Relaxed surfaces of Hf6ReZn5 (Cmmm)

Miller indices refer to the conventional cell with roughly a = 4.7 Å, b = 13.9 Å, c = 6.6 Å. A slab's termination, or an adsorbate's site, needn't be the most stable one. Unless it was free, the lattice is the bulk crystal's, which may come from another functional.

A (010) slab (12 Hf, 2 Re and 10 Zn atoms), relaxed in RPBE:
24
Lattice="4.7163 0 0 0 6.6686 0 0 0 26.8464" pbc="T T F"
Zn 0 0 7.107
Zn 0 3.334 7.516
Hf 2.358 1.549 7.662
Hf 2.358 5.12 7.662
Hf 0 1.612 9.844
Hf 0 5.057 9.844
Re 2.358 0 9.922
Zn 2.358 3.334 9.935
Zn 0 0 12.212
Hf 2.358 1.654 12.242
Zn 0 3.334 12.219
Hf 2.358 5.014 12.242
Zn 2.358 0 14.634
Hf 0 1.654 14.604
Zn 2.358 3.334 14.627
Hf 0 5.014 14.604
Re 0 0 16.924
Zn 0 3.334 16.911
Hf 2.358 1.612 17.003
Hf 2.358 5.057 17.003
Hf 0 1.549 19.184
Hf 0 5.12 19.184
Zn 2.358 3.334 19.33
Zn 2.358 0 19.739

A (010) slab with Cl added as an adsorbate (1 Cl, 24 Hf, 4 Re and 20 Zn atoms), relaxed in RPBE with the first 32 atoms held:
49
Lattice="4.7163 6.6686 0 -4.7163 6.6686 0 0 0 26.8464" pbc="T T F"
Zn 0 0 5.857
Zn 0 6.669 5.857
Zn 0 3.334 6.266
Zn 0 10.003 6.266
Hf -2.358 5.12 6.412
Hf 2.358 5.12 6.412
Hf -2.358 8.217 6.412
Hf 2.358 8.217 6.412
Hf 0 1.612 8.594
Hf 0 5.057 8.594
Hf 0 8.28 8.594
Hf 0 11.725 8.594
Zn -2.358 3.334 8.685
Zn 2.358 3.334 8.685
Re -2.358 6.669 8.672
Re 2.358 6.669 8.672
Zn 0 0 10.962
Zn 0 3.334 10.969
Hf -2.358 5.014 10.992
Hf 2.358 5.014 10.992
Zn 0 6.669 10.962
Hf -2.358 8.323 10.992
Hf 2.358 8.323 10.992
Zn 0 10.003 10.969
Hf 0 1.654 13.354
Zn -2.358 3.334 13.377
Zn 2.358 3.334 13.377
Hf 0 5.014 13.354
Zn -2.358 6.669 13.384
Zn 2.358 6.669 13.384
Hf 0 8.323 13.354
Hf 0 11.683 13.354
Zn 0.001 3.334 15.695
Hf -2.356 5.058 15.749
Hf 2.354 5.062 15.75
Re -0.001 6.67 15.677
Re 4.716 6.667 15.677
Hf -2.362 8.276 15.75
Hf 2.36 8.279 15.749
Zn -0.001 10.003 15.667
Hf -0.001 8.191 17.935
Hf -0.001 11.814 17.935
Hf 0.001 1.558 17.987
Hf 0.001 5.111 17.987
Zn -2.226 10.003 17.971
Zn 2.229 10.003 17.975
Zn -2.358 6.667 18.437
Zn 2.358 6.671 18.437
Cl 0.009 3.334 19.913

A (010) slab with OH added as an adsorbate (1 H, 24 Hf, 1 O, 4 Re and 20 Zn atoms), relaxed in RPBE with the first 32 atoms held:
50
Lattice="4.7163 6.6686 0 -4.7163 6.6686 0 0 0 26.8464" pbc="T T F"
Zn 0 0 5.857
Zn 0 6.669 5.857
Zn 0 3.334 6.266
Zn 0 10.003 6.266
Hf -2.358 5.12 6.412
Hf 2.358 5.12 6.412
Hf -2.358 8.217 6.412
Hf 2.358 8.217 6.412
Hf 0 1.612 8.594
Hf 0 5.057 8.594
Hf 0 8.28 8.594
Hf 0 11.725 8.594
Zn -2.358 3.334 8.685
Zn 2.358 3.334 8.685
Re -2.358 6.669 8.672
Re 2.358 6.669 8.672
Zn 0 0 10.962
Zn 0 3.334 10.969
Hf -2.358 5.014 10.992
Hf 2.358 5.014 10.992
Zn 0 6.669 10.962
Hf -2.358 8.323 10.992
Hf 2.358 8.323 10.992
Zn 0 10.003 10.969
Hf 0 1.654 13.354
Zn -2.358 3.334 13.377
Zn 2.358 3.334 13.377
Hf 0 5.014 13.354
Zn -2.358 6.669 13.384
Zn 2.358 6.669 13.384
Hf 0 8.323 13.354
Hf 0 11.683 13.354
Re -0.001 0.003 15.669
Zn -0.001 3.334 15.675
Hf -2.357 5.062 15.748
Hf 2.355 5.062 15.75
Re -0.001 6.666 15.669
Hf -2.361 8.276 15.75
Hf 2.36 8.275 15.748
Zn -0.001 10.003 15.677
Hf 0.001 8.162 17.936
Hf 0.001 11.844 17.936
Hf -0.003 1.621 17.993
Hf -0.003 5.048 17.993
Zn -2.17 10.003 17.972
Zn 2.169 10.003 17.97
Zn -2.359 6.671 18.435
Zn 2.358 6.666 18.435
O -0.008 3.334 19.357
H -0.079 3.334 20.324
